Relaxed point defects in Li5GaGe2O8 (P21)

Each is one defect in a periodic cell, named by the atoms that it adds and removes. Nearby atoms may have rearranged, and its site needn't be the most stable one. Unless it was free, the lattice is the bulk crystal's, which may come from another functional.

One Ga vacancy (Ga7Ge16Li40O64, net moment 1 μB), relaxed in r2SCAN:
127
Lattice="-10.1149 0 -6.3603 20.2788 0 -0.0105 10.0904 -10.6953 12.7258" pbc="T T T"
Ge -0.211 -0.043 -6.302
O 7.843 -0.023 -6.327
O 10.355 -0.899 -5.06
O -5.113 -0.83 -5.088
Li 2.235 -1.134 -4.976
Li -8.04 -1.045 -4.919
Li -2.962 -0.948 -4.874
O 0.351 -0.869 -4.887
O 5.224 -0.879 -4.906
Li 7.176 -0.974 -4.823
Li -4.841 -0.005 -3.304
Li 0.082 -0.08 -3.148
O -2.456 -2.777 -1.765
O 7.837 -2.69 -1.807
O 12.885 -2.697 -1.82
O 2.838 -3.075 -1.703
Li 4.772 -2.705 -1.665
Ga 7.36 -0.911 -1.653
Ga 12.332 -0.935 -1.68
Li -0.326 -2.761 -1.594
Li 9.843 -2.777 -1.607
Li 14.993 -2.739 -1.64
Ga -2.636 -0.904 -1.612
O -0.551 -0.865 -1.57
O 5.502 -0.894 -1.526
O 15.649 -0.886 -1.456
O 10.478 -0.898 -1.429
O 13.141 -0.208 -0.197
O 4.736 -3.782 -0.07
O 8.099 -0.165 -0.127
O -0.218 -3.791 0.011
O 9.896 -3.721 0.032
O 14.984 -3.741 -0.014
Li -2.222 -3.618 0.015
Li 7.937 -3.585 0.026
Li 13.036 -3.611 0.015
Ge 14.966 -0.066 -0.025
Ge 19.785 -0.016 -0.024
Li 2.713 -3.69 0.076
O 7.084 -5.466 0.152
O 12.195 -5.458 0.152
O 4.68 -6.257 1.446
O 14.855 -6.261 1.409
O -0.354 -6.278 1.474
O 9.762 -6.223 1.451
Ga -2.211 -6.286 1.646
Ga 7.9 -6.252 1.621
Ga 12.997 -6.343 1.561
Li 4.594 -2.673 1.558
Li 14.873 -2.721 1.625
Li 19.908 -2.71 1.586
Ga 2.827 -6.357 1.691
O 2.679 -2.779 1.69
O 12.928 -2.828 1.749
O 17.941 -2.75 1.695
O 7.786 -2.708 1.709
Li 9.778 -2.679 1.664
O 12.779 -5.383 3.124
Ge 12.273 -3.664 3.096
Ge 2.086 -3.563 3.095
Ge 17.323 -3.554 3.08
O 5.389 -3.546 3.082
Ge 7.119 -3.532 3.072
O 2.677 -5.256 3.181
O 17.903 -5.252 3.17
O 7.721 -5.23 3.154
O 10.554 -3.565 3.221
O 15.602 -3.598 3.192
O 20.643 -3.567 3.195
Li 14.946 -5.357 3.276
Li 4.807 -5.301 3.266
Li 9.884 -5.328 3.306
Li 20 -5.319 3.305
O 12.406 -8.171 4.632
O 17.446 -8.105 4.641
O 7.434 -8.087 4.66
Li 10.457 -8.089 4.742
Li 15.478 -8.102 4.721
Li 0.244 -8.026 4.753
Li 5.528 -7.963 4.753
O 2.251 -7.89 4.791
Li 12.958 -6.387 4.827
Li 7.938 -6.293 4.834
Li 18.025 -6.326 4.839
O 9.879 -6.268 4.935
O 14.912 -6.283 4.919
Li 2.882 -6.175 4.884
O 4.841 -6.202 4.916
O 19.964 -6.212 4.957
O 5.351 -9.056 6.303
O 20.39 -9.106 6.321
Li 12.374 -9.007 6.347
Li 1.999 -8.941 6.308
Li 7.315 -8.943 6.345
Ge 5.336 -5.376 6.342
Ge 15.4 -5.433 6.323
O 10.376 -9.098 6.395
O 15.299 -9.076 6.38
Li 17.268 -8.924 6.351
Ge 10.373 -5.439 6.358
Ge 20.507 -5.365 6.351
O 7.13 -5.5 6.526
O 12.167 -5.616 6.555
Li 20.499 -8.124 7.936
Li 10.421 -8.172 8.041
Li 5.339 -8.149 7.964
Li 15.439 -8.13 7.999
O 22.538 -8.09 8.098
O 7.342 -8.033 8.158
O 17.468 -8.006 8.165
O 12.452 -8.14 8.343
Li 20.441 -10.687 9.343
Li 15.363 -10.653 9.447
O 7.299 -10.586 9.504
O 17.569 -10.581 9.54
O 22.55 -10.636 9.48
O 19.851 -8.917 9.496
O 24.866 -8.939 9.492
Ge 7.929 -8.913 9.636
O 9.656 -8.938 9.552
Ge 18.132 -8.879 9.612
Ge 23.145 -8.938 9.589
O 14.826 -8.836 9.632
Ge 13.133 -8.784 9.921
O 12.84 -10.57 10.488
O 13.067 -10.569 11.965
Ge 14.871 -10.653 12.528
